Relaxed surfaces of Pd8Au2Cu (C2/m)

Miller indices refer to the conventional cell with roughly a = 14.2 Å, b = 3.9 Å, c = 6.2 Å, beta = 105.4°. A slab's termination, or an adsorbate's site, needn't be the most stable one. Unless it was free, the lattice is the bulk crystal's, which may come from another functional.

A (51-1) slab (10 Au, 5 Cu and 40 Pd atoms, net moment 9.5 μB), relaxed in r2SCAN:
55
Lattice="7.3689 0 0 0.5388 9.9632 0 0 0 23.4403" pbc="T T F"
Au 3.083 4.791 7.117
Au 0.426 5.708 7.081
Pd 6.263 1.199 7.239
Pd 3.567 2.05 7.2
Pd 0.943 2.933 7.236
Pd 5.177 6.618 7.196
Pd 2.57 7.583 7.187
Pd 7.341 8.492 7.177
Pd 4.652 9.372 7.186
Cu 1.513 0.278 7.31
Pd 5.72 3.86 7.256
Pd 7.334 0.041 9.439
Pd 4.714 0.946 9.446
Pd 2.029 1.808 9.442
Au 5.719 8.138 9.439
Pd 3.098 9.053 9.445
Cu 6.788 2.699 9.457
Pd 4.168 3.611 9.479
Pd 1.481 4.465 9.453
Pd 6.235 5.348 9.496
Pd 3.641 6.276 9.507
Au 1.009 7.211 9.469
Au 3.103 0.602 11.698
Pd 0.473 1.527 11.677
Pd 5.258 2.474 11.673
Pd 2.639 3.372 11.699
Pd 7.314 4.219 11.692
Cu 4.702 5.119 11.72
Pd 2.09 6.02 11.748
Pd 6.765 6.866 11.741
Au 6.301 9.637 11.742
Pd 4.146 7.765 11.767
Pd 1.562 8.711 11.764
Pd 5.763 3.962 13.934
Pd 3.169 4.891 13.944
Pd 1.531 0.235 14.001
Pd 6.306 1.185 13.995
Au 3.685 2.101 14.001
Au 1.026 3.028 13.972
Pd 0.554 5.774 13.988
Pd 5.235 6.628 13.962
Cu 2.615 7.54 13.983
Pd 7.375 8.431 13.998
Pd 4.69 9.293 13.994
Cu 7.89 9.961 16.13
Pd 4.227 3.621 16.244
Pd 3.684 6.379 16.185
Pd 1.092 7.305 16.205
Pd 5.837 8.189 16.24
Pd 3.141 9.04 16.201
Pd 4.752 0.867 16.254
Pd 2.063 1.747 16.263
Pd 6.834 2.656 16.253
Au 6.321 5.448 16.323
Au 1.609 4.531 16.359

A (112) slab (10 Au, 5 Cu and 40 Pd atoms, net moment 9.7 μB), relaxed in r2SCAN:
55
Lattice="7.3405 0 0 -0.4572 10.0054 0 0 0 23.4572" pbc="T T F"
Au 2.08 6.642 7.102
Au 2.653 9.409 7.096
Pd 5.729 0.317 7.233
Pd 0.967 1.25 7.185
Pd 3.694 2.144 7.216
Pd 1.53 3.928 7.197
Pd 6.765 5.716 7.236
Pd -0.024 8.486 7.173
Cu 6.261 3.015 7.321
Pd 4.231 4.827 7.258
Pd 4.745 7.532 7.26
Pd -0.061 4.241 9.428
Pd 0.488 6.933 9.448
Pd 4.168 0.541 9.521
Pd 6.736 1.508 9.45
Au 2.086 2.421 9.469
Pd 4.714 3.331 9.479
Pd 2.66 5.16 9.456
Cu 5.243 6.038 9.461
Pd 3.195 7.842 9.492
Pd 5.74 8.734 9.502
Au 1.038 9.663 9.459
Au 0.456 2.671 11.746
Pd 5.72 4.535 11.672
Au 1.073 5.434 11.711
Pd 3.708 6.353 11.699
Pd 6.249 7.256 11.676
Pd 1.635 8.165 11.717
Cu 4.206 9.055 11.729
Pd 6.777 9.945 11.74
Pd 2.62 0.848 11.781
Pd 5.161 1.752 11.759
Pd 3.15 3.57 11.785
Pd 4.701 7.564 13.937
Pd 5.674 0.263 13.966
Pd 1.041 1.172 14.009
Cu 3.626 2.066 13.996
Pd 6.209 2.945 14.002
Pd 1.59 3.864 14.029
Pd 4.155 4.774 13.979
Au 6.783 5.684 13.988
Pd 2.133 6.597 14.007
Au 0.033 8.447 13.998
Pd 2.672 9.376 13.955
Cu 2.608 5.09 16.136
Pd 4.124 0.573 16.197
Pd 2.104 2.389 16.221
Pd 4.638 3.278 16.2
Pd 5.176 5.961 16.241
Pd 3.14 7.788 16.224
Pd -0.001 4.177 16.26
Pd 0.561 6.855 16.273
Pd 1.096 9.624 16.284
Au 6.789 1.463 16.355
Au 5.759 8.701 16.362

A (100) slab (4 Au, 2 Cu and 16 Pd atoms, net moment 2.6 μB), relaxed in r2SCAN:
22
Lattice="3.9165 0 0 0 6.2419 0 0 0 27.2321" pbc="T T F"
Au 0 1.169 7.245
Pd 1.958 5.552 7.89
Pd 0 3.772 8.399
Pd 1.958 1.947 8.963
Pd 0 6.143 9.675
Cu 1.958 4.304 10.234
Pd 0 2.466 10.769
Pd 1.958 0.519 11.403
Pd 0 4.879 12.026
Pd 1.958 3.069 12.629
Au 0 1.204 13.27
Au 1.958 5.52 13.962
Pd 0 3.655 14.603
Pd 1.958 1.846 15.206
Pd 0 6.205 15.829
Pd 1.958 4.259 16.463
Cu 0 2.421 16.998
Pd 1.958 0.582 17.557
Pd 0 4.778 18.269
Pd 1.958 2.953 18.833
Pd 0 1.172 19.342
Au 1.958 5.555 19.987

A (31-1) slab (16 Au, 8 Cu and 64 Pd atoms, net moment 14.9 μB), relaxed in r2SCAN:
88
Lattice="8.2993 0 0 3.646 13.9839 0 0 0 25.7541" pbc="T T F"
Cu 0.147 0.085 7.486
Pd 8.391 2.745 7.591
Pd 6.071 9.799 7.627
Pd 8.326 5.542 7.763
Pd 5.928 12.572 7.762
Pd 2.318 1.339 8.013
Pd 8.26 8.336 8.031
Pd 2.306 4.078 8.248
Pd 8.281 11.085 8.276
Au 2.322 6.875 8.362
Au 8.296 13.848 8.36
Au 4.653 2.676 8.549
Au 10.633 9.667 8.568
Pd 4.589 5.42 8.932
Pd 10.612 12.419 8.889
Pd 6.924 1.19 9.204
Pd 4.634 8.18 9.181
Pd 6.919 3.963 9.445
Pd 4.6 10.954 9.479
Pd 6.866 6.764 9.696
Pd 4.594 13.756 9.842
Cu 0.911 2.497 10.055
Cu 6.89 9.49 10.074
Pd 9.202 5.251 10.31
Pd 6.897 12.235 10.332
Pd 3.212 1.072 10.548
Pd 9.154 8.059 10.537
Pd 3.15 3.815 10.804
Pd 9.144 10.806 10.818
Pd 3.183 6.56 11.056
Pd 9.171 13.551 11.068
Au 5.533 2.362 11.304
Au 3.211 9.338 11.311
Au 5.538 5.168 11.538
Au 3.203 12.144 11.568
Pd 7.864 0.946 11.831
Pd 5.551 7.935 11.805
Pd 7.915 3.688 12.077
Pd 5.591 10.673 12.1
Pd 7.896 6.444 12.351
Pd 5.587 13.423 12.387
Pd 1.846 2.257 12.595
Pd 7.829 9.253 12.611
Cu 1.838 5.006 12.866
Cu 7.831 11.991 12.888
Pd 10.14 7.744 13.143
Pd 4.177 0.756 13.159
Pd 4.082 3.574 13.368
Pd 10.073 10.553 13.403
Pd 4.078 6.324 13.655
Pd 10.054 13.309 13.678
Pd 6.458 2.067 13.923
Pd 4.118 9.062 13.949
Au 6.466 4.853 14.187
Au 4.131 11.83 14.216
Au 6.459 7.659 14.443
Au 0.49 0.652 14.45
Pd 8.797 3.446 14.687
Pd 6.486 10.437 14.698
Pd 8.824 6.191 14.936
Pd 6.519 13.182 14.95
Pd 2.811 1.941 15.206
Pd 8.815 8.938 15.217
Pd 2.772 4.763 15.422
Pd 8.767 11.746 15.445
Cu 5.112 0.516 15.699
Cu 2.779 7.507 15.68
Pd 5.075 3.241 15.912
Pd 2.803 10.233 16.058
Pd 5.069 6.043 16.276
Pd 11.049 13.034 16.309
Pd 7.398 1.823 16.55
Pd 5.036 8.817 16.573
Pd 5.08 11.578 16.822
Pd 7.356 4.578 16.865
Au 1.37 0.337 17.205
Au 7.335 7.33 17.187
Au 1.374 3.149 17.394
Au 7.347 10.122 17.392
Pd 9.687 5.912 17.478
Pd 7.363 12.919 17.507
Pd 3.705 1.675 17.741
Pd 9.709 8.661 17.723
Pd 3.741 4.425 17.992
Pd 9.643 11.455 17.991
Pd 3.598 7.199 18.127
Pd 5.932 0.268 18.163
Cu 5.876 2.928 18.268

A (51-1) slab (8 Au, 4 Cu and 32 Pd atoms), relaxed in RPBE:
44
Lattice="7.511 0 0 0.5536 10.1384 0 0 0 21.2929" pbc="T T F"
Au 3.115 4.877 7.1
Au 0.41 5.808 7.059
Pd 6.34 1.226 7.243
Pd 3.598 2.091 7.22
Pd 0.927 2.991 7.244
Pd 5.253 6.737 7.185
Pd 2.595 7.714 7.167
Pd 7.45 8.642 7.159
Pd 4.708 9.541 7.193
Cu 1.505 0.287 7.308
Pd 5.795 3.932 7.266
Pd 7.443 0.044 9.477
Pd 4.775 0.963 9.508
Pd 2.049 1.83 9.507
Cu 6.892 2.742 9.506
Pd 4.221 3.68 9.53
Pd 1.499 4.535 9.486
Pd 6.35 5.444 9.524
Pd 3.703 6.396 9.522
Au 1.017 7.34 9.474
Au 5.823 8.288 9.465
Pd 3.147 9.218 9.489
Au 3.154 0.608 11.819
Pd 0.469 1.552 11.771
Pd 5.332 2.503 11.769
Pd 2.672 3.412 11.806
Pd 7.462 4.267 11.763
Cu 4.791 5.205 11.786
Pd 2.123 6.117 11.785
Pd 6.907 6.984 11.785
Pd 4.239 7.903 11.816
Pd 1.578 8.868 11.804
Au 6.413 9.798 11.828
Pd 5.887 4.016 14.027
Pd 3.245 4.957 14.049
Cu 2.667 7.66 13.985
Pd 1.577 0.233 14.126
Pd 6.429 1.21 14.107
Pd 0.574 5.856 14.072
Pd 5.342 6.721 14.05
Pd 7.529 8.545 14.1
Pd 4.786 9.444 14.134
Au 3.762 2.14 14.234
Au 1.057 3.071 14.192

A (51-1) slab with H added as an adsorbate (8 Au, 4 Cu, 1 H and 32 Pd atoms), relaxed in RPBE with the first 22 atoms held:
45
Lattice="7.511 0 0 0.5536 10.1384 0 0 0 21.2929" pbc="T T F"
Au 0.41 5.808 5.809
Au 3.115 4.877 5.85
Pd 5.253 6.737 5.935
Pd 2.595 7.714 5.917
Pd 7.45 8.642 5.909
Pd 4.708 9.541 5.943
Pd 6.34 1.226 5.993
Pd 3.598 2.091 5.97
Pd 0.927 2.991 5.994
Pd 5.795 3.932 6.016
Cu 1.505 0.287 6.058
Pd 7.443 0.044 8.227
Pd 1.499 4.535 8.236
Au 1.017 7.34 8.224
Au 5.823 8.288 8.215
Pd 3.147 9.218 8.239
Pd 4.775 0.963 8.258
Pd 2.049 1.83 8.257
Cu 6.892 2.742 8.256
Pd 4.221 3.68 8.28
Pd 6.35 5.444 8.274
Pd 3.703 6.396 8.272
Pd 0.469 1.558 10.532
Pd 5.333 2.507 10.533
Pd 7.457 4.276 10.519
Cu 4.79 5.211 10.544
Pd 2.122 6.122 10.54
Pd 6.907 6.992 10.546
Au 3.149 0.61 10.574
Pd 2.669 3.416 10.559
Pd 4.236 7.91 10.568
Pd 1.573 8.874 10.566
Au 6.412 9.806 10.593
Cu 2.673 7.658 12.744
Pd 5.885 4.033 12.794
Pd 3.242 4.961 12.809
Pd 0.568 5.854 12.832
Pd 5.332 6.733 12.812
Pd 1.603 0.25 12.913
Pd 6.407 1.227 12.912
Pd 7.524 8.528 12.893
Pd 4.781 9.451 12.899
Au 3.761 2.153 12.987
Au 1.054 3.087 12.952
H 8.051 10.1 13.63

A (51-1) slab with H added as an adsorbate (8 Au, 4 Cu, 1 H and 32 Pd atoms), relaxed in RPBE with the first 22 atoms held:
45
Lattice="7.511 0 0 0.5536 10.1384 0 0 0 21.2929" pbc="T T F"
Au 0.41 5.808 5.809
Au 3.115 4.877 5.85
Pd 5.253 6.737 5.935
Pd 2.595 7.714 5.917
Pd 7.45 8.642 5.909
Pd 4.708 9.541 5.943
Pd 6.34 1.226 5.993
Pd 3.598 2.091 5.97
Pd 0.927 2.991 5.994
Pd 5.795 3.932 6.016
Cu 1.505 0.287 6.058
Pd 7.443 0.044 8.227
Pd 1.499 4.535 8.236
Au 1.017 7.34 8.224
Au 5.823 8.288 8.215
Pd 3.147 9.218 8.239
Pd 4.775 0.963 8.258
Pd 2.049 1.83 8.257
Cu 6.892 2.742 8.256
Pd 4.221 3.68 8.28
Pd 6.35 5.444 8.274
Pd 3.703 6.396 8.272
Pd 0.466 1.555 10.528
Pd 5.329 2.507 10.525
Pd 7.461 4.274 10.519
Cu 4.788 5.211 10.541
Pd 2.125 6.132 10.549
Pd 6.906 6.99 10.537
Au 3.148 0.611 10.588
Pd 2.667 3.423 10.562
Pd 4.237 7.908 10.574
Pd 1.568 8.877 10.563
Au 6.407 9.807 10.585
Pd 5.883 4.02 12.786
Pd 3.243 4.973 12.814
Pd 0.567 5.869 12.833
Pd 5.35 6.715 12.808
Cu 2.662 7.663 12.768
Pd 1.534 0.256 12.921
Pd 6.412 1.227 12.87
Au 1.051 3.086 12.949
Pd 7.503 8.552 12.858
Pd 4.808 9.445 12.934
Au 3.751 2.162 13.002
H 3.197 9.189 13.597

A (51-1) slab with H added as an adsorbate (8 Au, 4 Cu, 1 H and 32 Pd atoms), relaxed in RPBE with the first 22 atoms held:
45
Lattice="7.511 0 0 0.5536 10.1384 0 0 0 21.2929" pbc="T T F"
Au 0.41 5.808 5.809
Au 3.115 4.877 5.85
Pd 5.253 6.737 5.935
Pd 2.595 7.714 5.917
Pd 7.45 8.642 5.909
Pd 4.708 9.541 5.943
Pd 6.34 1.226 5.993
Pd 3.598 2.091 5.97
Pd 0.927 2.991 5.994
Pd 5.795 3.932 6.016
Cu 1.505 0.287 6.058
Pd 7.443 0.044 8.227
Pd 1.499 4.535 8.236
Au 1.017 7.34 8.224
Au 5.823 8.288 8.215
Pd 3.147 9.218 8.239
Pd 4.775 0.963 8.258
Pd 2.049 1.83 8.257
Cu 6.892 2.742 8.256
Pd 4.221 3.68 8.28
Pd 6.35 5.444 8.274
Pd 3.703 6.396 8.272
Pd 0.467 1.559 10.523
Pd 5.332 2.506 10.52
Pd 7.46 4.276 10.52
Cu 4.785 5.213 10.548
Pd 2.117 6.121 10.542
Au 3.152 0.611 10.569
Pd 2.668 3.419 10.561
Pd 6.903 6.989 10.559
Pd 4.234 7.904 10.579
Pd 1.575 8.872 10.562
Au 6.414 9.802 10.586
Cu 2.66 7.671 12.739
Pd 5.878 4.016 12.78
Pd 3.237 4.968 12.811
Pd 1.569 0.253 12.881
Pd 6.413 1.221 12.873
Au 1.045 3.073 12.948
Pd 0.566 5.846 12.88
Pd 5.324 6.735 12.868
Pd 7.529 8.592 12.908
Pd 4.768 9.471 12.892
Au 3.752 2.156 12.985
H 6.947 7.043 13.635

A (51-1) slab with S added as an adsorbate (8 Au, 4 Cu, 32 Pd and 1 S atoms), relaxed in RPBE with the first 22 atoms held:
45
Lattice="7.511 0 0 0.5536 10.1384 0 0 0 21.2929" pbc="T T F"
Au 0.41 5.808 5.809
Au 3.115 4.877 5.85
Pd 5.253 6.737 5.935
Pd 2.595 7.714 5.917
Pd 7.45 8.642 5.909
Pd 4.708 9.541 5.943
Pd 6.34 1.226 5.993
Pd 3.598 2.091 5.97
Pd 0.927 2.991 5.994
Pd 5.795 3.932 6.016
Cu 1.505 0.287 6.058
Pd 7.443 0.044 8.227
Pd 1.499 4.535 8.236
Au 1.017 7.34 8.224
Au 5.823 8.288 8.215
Pd 3.147 9.218 8.239
Pd 4.775 0.963 8.258
Pd 2.049 1.83 8.257
Cu 6.892 2.742 8.256
Pd 4.221 3.68 8.28
Pd 6.35 5.444 8.274
Pd 3.703 6.396 8.272
Pd 0.462 1.557 10.519
Pd 5.326 2.511 10.523
Pd 7.451 4.282 10.512
Cu 4.78 5.219 10.545
Pd 2.107 6.131 10.537
Au 3.154 0.603 10.578
Pd 2.661 3.417 10.551
Pd 6.891 6.99 10.562
Pd 4.235 7.908 10.594
Pd 1.565 8.868 10.572
Au 6.41 9.804 10.6
Cu 2.639 7.67 12.738
Pd 5.865 4.052 12.772
Pd 3.212 4.965 12.789
Pd 0.564 5.854 12.846
Pd 1.551 0.294 12.859
Pd 6.387 1.267 12.873
Au 1.019 3.095 12.935
Pd 5.275 6.716 12.916
Pd 7.612 8.584 12.935
Au 3.729 2.195 12.981
Pd 4.721 9.543 12.989
S 5.939 8.275 14.396

A (51-1) slab with S added as an adsorbate (8 Au, 4 Cu, 32 Pd and 1 S atoms), relaxed in RPBE with the first 22 atoms held:
45
Lattice="7.511 0 0 0.5536 10.1384 0 0 0 21.2929" pbc="T T F"
Au 0.41 5.808 5.809
Au 3.115 4.877 5.85
Pd 5.253 6.737 5.935
Pd 2.595 7.714 5.917
Pd 7.45 8.642 5.909
Pd 4.708 9.541 5.943
Pd 6.34 1.226 5.993
Pd 3.598 2.091 5.97
Pd 0.927 2.991 5.994
Pd 5.795 3.932 6.016
Cu 1.505 0.287 6.058
Pd 7.443 0.044 8.227
Pd 1.499 4.535 8.236
Au 1.017 7.34 8.224
Au 5.823 8.288 8.215
Pd 3.147 9.218 8.239
Pd 4.775 0.963 8.258
Pd 2.049 1.83 8.257
Cu 6.892 2.742 8.256
Pd 4.221 3.68 8.28
Pd 6.35 5.444 8.274
Pd 3.703 6.396 8.272
Pd 0.464 1.562 10.515
Pd 5.33 2.507 10.517
Pd 7.458 4.284 10.526
Cu 4.776 5.21 10.545
Pd 6.892 6.992 10.55
Au 3.15 0.607 10.561
Pd 2.661 3.416 10.554
Pd 2.101 6.125 10.556
Pd 4.229 7.899 10.589
Pd 1.561 8.874 10.579
Au 6.414 9.8 10.599
Cu 2.647 7.694 12.734
Pd 5.874 4.029 12.778
Pd 3.223 4.958 12.803
Pd 1.566 0.286 12.869
Pd 6.399 1.243 12.871
Au 1.04 3.07 12.938
Pd 0.577 5.839 12.903
Pd 5.224 6.771 12.907
Pd 4.741 9.501 12.901
Au 3.752 2.17 12.974
Pd 7.542 8.646 12.968
S 6.888 7.032 14.391

A (51-1) slab with S added as an adsorbate (8 Au, 4 Cu, 32 Pd and 1 S atoms), relaxed in RPBE with the first 22 atoms held:
45
Lattice="7.511 0 0 0.5536 10.1384 0 0 0 21.2929" pbc="T T F"
Au 0.41 5.808 5.809
Au 3.115 4.877 5.85
Pd 5.253 6.737 5.935
Pd 2.595 7.714 5.917
Pd 7.45 8.642 5.909
Pd 4.708 9.541 5.943
Pd 6.34 1.226 5.993
Pd 3.598 2.091 5.97
Pd 0.927 2.991 5.994
Pd 5.795 3.932 6.016
Cu 1.505 0.287 6.058
Pd 7.443 0.044 8.227
Pd 1.499 4.535 8.236
Au 1.017 7.34 8.224
Au 5.823 8.288 8.215
Pd 3.147 9.218 8.239
Pd 4.775 0.963 8.258
Pd 2.049 1.83 8.257
Cu 6.892 2.742 8.256
Pd 4.221 3.68 8.28
Pd 6.35 5.444 8.274
Pd 3.703 6.396 8.272
Pd 0.455 1.563 10.545
Pd 5.333 2.516 10.541
Pd 7.452 4.285 10.513
Cu 4.785 5.221 10.538
Pd 2.12 6.126 10.534
Au 3.15 0.611 10.572
Pd 2.662 3.415 10.552
Pd 6.903 7.004 10.554
Pd 4.233 7.931 10.586
Pd 1.573 8.872 10.569
Au 6.413 9.818 10.589
Cu 2.662 7.642 12.743
Pd 5.864 4.048 12.788
Pd 3.219 4.968 12.796
Pd 0.553 5.84 12.834
Pd 5.307 6.722 12.808
Pd 1.579 0.263 12.864
Au 1.029 3.088 12.94
Pd 7.596 8.496 12.911
Pd 6.391 1.263 12.97
Au 3.721 2.194 12.975
Pd 4.724 9.446 12.98
S 6.455 9.711 14.402
